Relaxed structures: Pnma ThS2(100) on Fm-3m SnF3(100)

2 cells of ThS2(100) on 2 of SnF3(100), with [001] along [001]; the film is strained by +1.3% and +0.7% in the plane and −0.8% along its normal. The learned potential PET-MAD placed the film on the substrate, for up to three pairs of terminations. DFT then relaxed up to 6 Å on each side of the interface, with the rest of the substrate held and the rest of the film rigid, and the same atoms of each slab alone.

The interface (60 F, 56 S, 20 Sn and 28 Th atoms), relaxed in r2SCAN+rVV10:
164
Lattice="6.1395 6.1395 0 -6.1395 6.1395 0 0 0 60.48" pbc="T T F"
F -0.054 0.199 7.274
F -0.054 6.338 7.274
F -1.433 4.386 8.93
F 1.417 4.397 8.895
F -1.433 10.525 8.93
F 1.417 10.536 8.895
Sn -3.058 8.767 8.957
Sn 3.081 8.767 8.957
Sn -0.009 5.793 9.103
Sn -0.009 11.933 9.103
F -4.74 7.167 9.566
F -1.421 7.159 9.603
F 1.4 7.167 9.566
F 4.718 7.159 9.603
F 0.011 5.295 11.025
F 0.011 11.434 11.025
F -3.071 9.187 11.1
F 3.069 9.187 11.1
Sn 0 0 13.129
F -1.668 1.667 13.129
F 1.668 1.667 13.129
Sn -3.07 3.07 13.129
Sn 3.07 3.07 13.129
F -4.472 4.472 13.129
F -1.667 4.472 13.129
F 1.667 4.472 13.129
F 4.472 4.472 13.129
Sn 0 6.14 13.129
F -1.667 7.807 13.129
F 1.667 7.807 13.129
F -3.07 3.07 15.112
F 3.07 3.07 15.112
F 0 0 15.487
F 0 6.14 15.487
Sn 0 0 17.47
F -1.402 1.402 17.47
F 1.402 1.402 17.47
Sn -3.07 3.07 17.47
Sn 3.07 3.07 17.47
F -4.737 4.737 17.47
F -1.402 4.737 17.47
F 1.402 4.737 17.47
F 4.737 4.737 17.47
Sn 0 6.14 17.47
F -1.402 7.542 17.47
F 1.402 7.542 17.47
F 0 0 19.453
F 0 6.14 19.453
F -3.07 3.07 19.829
F 3.07 3.07 19.829
Sn 0 0 21.812
F -1.667 1.667 21.812
F 1.667 1.667 21.812
Sn -3.07 3.07 21.812
Sn 3.07 3.07 21.812
F -4.472 4.472 21.812
F -1.667 4.472 21.812
F 1.667 4.472 21.812
F 4.472 4.472 21.812
Sn 0 6.14 21.812
F -1.667 7.807 21.812
F 1.667 7.807 21.812
F -3.052 3.07 23.771
F 3.089 3.117 23.763
F -1.01 5.877 23.936
F 5.668 5.989 24.879
F 0.686 7.394 25.309
Sn 1.931 2.678 25.839
F 0.534 4.538 25.761
F 3.283 4.932 25.789
F -2.224 7.487 25.821
Sn 2.105 9.374 25.848
Sn -0.771 6.083 25.885
F 3.598 7.761 25.905
F -2.231 4.651 26.08
Sn 4.617 6.135 26.502
F -0.034 1.136 27.247
F -0.531 11.05 27.756
F 2.331 9.063 28.028
S -0.177 6.669 28.145
S 2.707 3.373 28.177
F 3.843 6.649 28.324
S -3.762 6.061 28.87
S -0.732 3.229 29.026
Th -0.203 0.556 29.711
Th 1.231 4.933 29.953
Th -1.971 7.966 29.974
Th -3.235 3.621 30.077
S 4.087 4.689 30.617
S 0.934 7.806 30.644
S 1.52 2.195 31.447
S -1.536 5.367 31.568
S 4.126 7.817 31.924
S 0.985 10.981 31.929
S 1.607 5.347 32.724
S -1.491 8.442 32.742
Th 4.324 5.009 33.434
Th -0.318 3.433 33.546
Th 1.204 8.046 33.497
Th -3.401 6.523 33.555
S 0.07 0.766 34.299
S -3 3.836 34.299
S 2.549 3.269 35.118
S -0.521 6.339 35.118
S 3.064 6.82 35.514
S -0.006 9.89 35.514
S -0.605 3.182 36.331
S -3.674 6.252 36.331
Th -0.232 0.504 37.12
Th -3.302 3.574 37.12
Th 1.303 5.111 37.114
Th -1.767 8.181 37.114
S 4 4.718 37.905
S 0.93 7.788 37.905
S 1.526 2.213 38.722
S -1.543 5.283 38.722
S 4.081 7.874 39.117
S 1.011 10.944 39.117
S 1.607 5.368 39.935
S -1.463 8.437 39.935
Th -0.303 3.442 40.72
Th 4.305 4.971 40.726
Th -3.373 6.512 40.72
Th 1.235 8.041 40.726
S 0.07 0.766 41.508
S -3 3.836 41.508
S 2.549 3.269 42.328
S -0.521 6.339 42.328
S 3.064 6.82 42.723
S -0.006 9.89 42.723
S -0.605 3.182 43.54
S -3.674 6.252 43.54
Th -0.232 0.504 44.33
Th -3.302 3.574 44.33
Th 1.303 5.111 44.323
Th -1.767 8.181 44.323
S 4 4.718 45.114
S 0.93 7.788 45.114
S 1.526 2.213 45.931
S -1.543 5.283 45.931
S 4.081 7.874 46.327
S 1.011 10.944 46.327
S 1.607 5.368 47.144
S -1.463 8.437 47.144
Th 4.32 5.008 47.833
Th 1.25 8.077 47.833
Th -0.31 3.465 47.995
Th -3.379 6.535 47.995
S 0.073 0.777 48.803
S -2.997 3.847 48.803
S 2.531 3.225 49.37
S -0.539 6.295 49.37
S 3.094 6.86 49.848
S 0.025 9.93 49.848
S -0.527 3.244 51.028
S -3.597 6.314 51.028
Th 1.418 5.19 51.279
Th -1.652 8.259 51.279
Th 5.651 6.362 51.627
Th 2.582 9.432 51.627
S 3.548 4.248 52.654
S 0.478 7.318 52.654
S 3.887 7.663 53.199
S 0.818 10.732 53.199

The strained slab of Pnma ThS2(100) alone (56 S and 28 Th atoms), relaxed in r2SCAN+rVV10:
84
Lattice="6.1395 6.1395 0 -6.1395 6.1395 0 0 0 38.4" pbc="T T F"
S 2.496 3.192 6.659
S -0.579 6.257 6.661
S -0.993 2.767 7.321
S -4.067 5.841 7.321
Th 1.062 4.828 8.243
Th -2.008 7.899 8.243
Th -0.157 0.537 8.627
Th -3.225 3.609 8.62
S 0.994 7.83 8.947
S 4.063 4.758 8.951
S 1.535 2.227 10.023
S -1.536 5.296 10.023
S 4.071 7.838 10.522
S 1.005 10.904 10.522
S 1.595 5.362 11.102
S -1.474 8.431 11.102
Th 4.277 4.972 11.921
Th 1.209 8.044 11.917
Th -0.299 3.46 12.055
Th -3.368 6.529 12.055
S 0.07 0.758 12.776
S -3 3.828 12.776
S 2.548 3.261 13.595
S -0.521 6.331 13.595
S 3.064 6.812 13.991
S -0.006 9.882 13.991
S -0.605 3.174 14.808
S -3.675 6.244 14.808
Th -0.232 0.496 15.598
Th -3.302 3.566 15.598
Th 1.303 5.103 15.591
Th -1.767 8.173 15.591
S 3.999 4.71 16.382
S 0.93 7.78 16.382
S 1.526 2.205 17.199
S -1.544 5.275 17.199
S 4.081 7.866 17.595
S 1.011 10.936 17.595
S 1.607 5.359 18.412
S -1.463 8.429 18.412
Th -0.304 3.434 19.197
Th 4.305 4.963 19.203
Th -3.373 6.504 19.197
Th 1.235 8.033 19.203
S 0.07 0.758 19.985
S -3 3.828 19.985
S 2.548 3.261 20.805
S -0.521 6.331 20.805
S 3.064 6.812 21.2
S -0.006 9.882 21.2
S -0.605 3.174 22.017
S -3.675 6.244 22.017
Th -0.232 0.496 22.807
Th -3.302 3.566 22.807
Th 1.303 5.103 22.8
Th -1.767 8.173 22.8
S 3.999 4.71 23.591
S 0.93 7.78 23.591
S 1.526 2.205 24.408
S -1.544 5.275 24.408
S 4.081 7.866 24.804
S 1.011 10.936 24.804
S 1.607 5.359 25.621
S -1.463 8.429 25.621
Th 4.32 5 26.31
Th 1.25 8.069 26.31
Th -0.31 3.457 26.472
Th -3.38 6.527 26.472
S 0.072 0.769 27.28
S -2.998 3.839 27.28
S 2.531 3.217 27.847
S -0.539 6.287 27.847
S 3.094 6.852 28.325
S 0.024 9.921 28.325
S -0.527 3.236 29.505
S -3.597 6.306 29.505
Th 1.417 5.182 29.756
Th -1.652 8.251 29.756
Th 5.651 6.354 30.104
Th 2.581 9.424 30.104
S 3.548 4.24 31.131
S 0.478 7.31 31.131
S 3.887 7.655 31.676
S 0.818 10.724 31.676
